Relaxed structures from a DFT study of a free-standing (010) film of 6 cation layers cut from antipolar orthorhombic (Pbca) HfO2; indexed on a 10.0 × 5.2 × 5.0 Å cell, at -1.5% biaxial strain, bare

They can include metastable forms, forms that only their symmetry keeps from distorting, and reference structures, such as a clean host or a free molecule. Many lattices were held, and may come from another functional. Learned potentials proposed many of the starting structures, and made any amorphous part.

A bulk crystal (HfO2), relaxed in r2SCAN+rVV10 with the lattice of the film's plane held:
{"group": "Pbca", "cell": {"a": 4.966, "b": 9.827, "c": 5.271}, "sites": [["Hf", "8c", 0.2435, 0.1147, 0.536], ["O", "8c", 0.0028, 0.0252, 0.2374], ["O", "8c", 0.1398, 0.7067, 0.8792]]}

A film (24 Hf and 48 O atoms), relaxed in r2SCAN+rVV10:
72
Lattice="4.9659 0 0 0 9.8268 0 0 0 29.4" pbc="T T F"
O 2.623 0.028 7.016
O 4.833 4.941 7.017
O 2.077 2.848 7.349
O 0.414 7.762 7.349
Hf 3.704 3.738 8.05
Hf 3.752 8.652 8.05
Hf 1.511 1.191 8.238
Hf 0.979 6.105 8.239
O 4.513 2.01 8.621
O 2.944 6.923 8.62
O 2.394 4.718 9.415
O 0.095 9.632 9.414
O 4.891 4.686 9.531
O 2.564 9.599 9.531
O 1.996 2.123 10.04
O 0.495 7.037 10.041
Hf 3.807 1.117 10.54
Hf 3.65 6.03 10.54
Hf 1.206 3.794 10.926
Hf 1.284 8.707 10.926
O 4.333 2.863 11.398
O 3.122 7.777 11.398
O 0.061 0.239 11.982
O 2.429 5.152 11.981
O 2.551 0.274 12.149
O 4.905 5.187 12.149
O 1.811 2.877 12.733
O 0.679 7.79 12.734
Hf 3.694 3.782 13.193
Hf 3.762 8.696 13.193
Hf 1.249 1.128 13.577
Hf 1.241 6.041 13.577
O 4.308 2.04 14.022
O 3.148 6.953 14.022
O 0.001 4.664 14.652
O 2.484 4.664 14.748
O 0.006 9.577 14.748
O 2.489 9.577 14.652
O 1.825 2.039 15.378
O 0.665 6.953 15.378
Hf 3.732 1.128 15.824
Hf 3.724 6.041 15.824
Hf 1.212 3.783 16.207
Hf 1.279 8.696 16.207
O 4.294 2.877 16.667
O 3.162 7.79 16.667
O 0.068 0.274 17.251
O 2.423 5.187 17.251
O 2.545 0.239 17.418
O 4.912 5.152 17.419
O 1.851 2.864 18.002
O 0.64 7.777 18.002
Hf 3.689 3.794 18.475
Hf 3.768 8.708 18.474
Hf 1.324 1.117 18.861
Hf 1.167 6.03 18.861
O 4.479 2.123 19.36
O 2.978 7.037 19.36
O 2.409 4.686 19.869
O 0.082 9.599 19.869
O 4.878 4.718 19.986
O 2.579 9.632 19.986
O 2.031 2.01 20.779
O 0.462 6.923 20.78
Hf 3.995 1.191 21.162
Hf 3.463 6.105 21.161
Hf 1.222 3.739 21.35
Hf 1.27 8.652 21.35
O 4.561 2.848 22.051
O 2.898 7.762 22.051
O 0.142 0.029 22.383
O 2.352 4.941 22.384

A film (24 Hf and 48 O atoms), relaxed in r2SCAN+rVV10:
72
Lattice="4.9659 0 0 0 9.8268 0 0 0 29.4" pbc="T T F"
O 2.617 0.026 7.002
O 4.827 4.94 7.004
O 2.07 2.847 7.333
O 0.408 7.759 7.339
Hf 3.698 3.735 8.036
Hf 3.746 8.651 8.037
Hf 1.504 1.19 8.223
Hf 0.973 6.102 8.228
O 4.505 2.005 8.601
O 2.938 6.923 8.613
O 2.389 4.716 9.401
O 0.089 9.629 9.403
O 4.884 4.686 9.516
O 2.557 9.594 9.517
O 1.988 2.122 10.021
O 0.491 7.033 10.034
Hf 3.798 1.114 10.525
Hf 3.644 6.027 10.529
Hf 1.199 3.794 10.91
Hf 1.281 8.705 10.914
O 4.325 2.864 11.373
O 3.12 7.771 11.395
O 0.052 0.229 11.967
O 2.42 5.154 11.971
O 2.544 0.271 12.128
O 4.899 5.184 12.142
O 1.802 2.873 12.706
O 0.683 7.791 12.738
Hf 3.682 3.775 13.176
Hf 3.761 8.693 13.181
Hf 1.237 1.128 13.555
Hf 1.237 6.037 13.574
O 4.292 2.03 13.984
O 3.153 6.949 14.031
O 4.947 4.665 14.644
O 2.49 9.571 14.616
O 2.47 4.65 14.731
O 0.006 9.582 14.761
O 1.806 2.047 15.333
O 0.701 6.918 15.411
Hf 3.706 1.132 15.81
Hf 3.711 6.011 15.822
Hf 1.186 3.782 16.193
Hf 1.321 8.697 16.175
O 4.266 2.87 16.636
O 3.287 7.799 16.659
O 2.364 5.229 17.239
O 0.021 0.221 17.296
O 2.514 0.272 17.315
O 4.865 5.08 17.463
O 1.836 2.815 17.925
O 0.989 7.899 18.05
Hf 3.815 8.681 18.437
Hf 3.601 3.744 18.494
Hf 1.249 1.092 18.804
Hf 1.047 6.062 18.864
O 4.431 2.118 19.325
O 4.061 6.903 19.331
O 2.339 4.691 19.793
O 2.502 9.54 19.784
O 0.016 9.666 20.201
O 4.851 4.759 20.274
O 2.041 2.133 20.506
O 1.825 7.015 20.616
Hf 3.603 1.096 21.191
Hf 3.496 6.051 21.216
Hf 1.17 3.665 21.389
Hf 1.17 8.628 21.465
O 4.735 2.416 22.135
O 4.577 7.48 22.109
O 2.399 4.817 22.394
O 2.44 9.814 22.398

A film (24 Hf and 48 O atoms), relaxed in r2SCAN+rVV10:
72
Lattice="4.9659 0 0 0 9.8268 0 0 0 29.4" pbc="T T F"
O 2.518 4.906 6.99
O 2.557 9.731 6.991
O 0.38 2.571 7.277
O 0.223 7.331 7.257
Hf 3.786 3.717 7.922
Hf 3.786 8.581 7.998
Hf 1.459 1.14 8.169
Hf 1.356 6.013 8.2
O 3.133 2.101 8.768
O 2.918 7.05 8.888
O 0.106 9.673 9.112
O 4.941 4.756 9.186
O 2.455 4.628 9.603
O 2.618 9.604 9.592
O 0.896 1.991 10.053
O 0.531 7.03 10.073
Hf 3.91 1.15 10.521
Hf 3.71 6.003 10.588
Hf 1.139 3.771 10.947
Hf 1.365 8.657 10.897
O 3.969 2.993 11.326
O 3.128 7.727 11.473
O 0.093 0.159 11.92
O 2.597 0.316 12.14
O 4.937 5.136 12.1
O 2.441 5.191 12.076
O 1.671 2.887 12.715
O 0.705 7.788 12.773
Hf 3.632 3.779 13.209
Hf 3.782 8.696 13.195
Hf 1.243 1.101 13.556
Hf 1.256 6.044 13.589
O 4.25 1.997 13.949
O 3.167 6.96 14.076
O 4.942 4.673 14.632
O 2.498 9.56 14.631
O 2.464 4.647 14.769
O 0.02 9.586 14.769
O 1.795 2.047 15.324
O 0.712 6.91 15.451
Hf 3.706 1.131 15.812
Hf 3.718 6.014 15.845
Hf 1.179 3.783 16.205
Hf 1.329 8.692 16.192
O 4.257 2.875 16.628
O 3.291 7.8 16.686
O 0.025 0.223 17.301
O 2.52 0.278 17.325
O 2.365 5.23 17.26
O 4.869 5.073 17.481
O 1.834 2.813 17.927
O 0.993 7.907 18.075
Hf 3.597 3.743 18.504
Hf 3.822 8.685 18.453
Hf 1.252 1.09 18.813
Hf 1.052 6.064 18.879
O 4.432 2.118 19.328
O 4.066 6.905 19.347
O 2.343 4.691 19.808
O 2.507 9.542 19.797
O 0.021 9.67 20.215
O 4.856 4.761 20.29
O 2.044 2.137 20.513
O 1.829 7.015 20.633
Hf 3.605 1.1 21.201
Hf 3.502 6.054 21.231
Hf 1.176 3.668 21.403
Hf 1.175 8.63 21.478
O 4.739 2.418 22.145
O 4.581 7.485 22.125
O 2.404 4.819 22.409
O 2.443 9.819 22.41
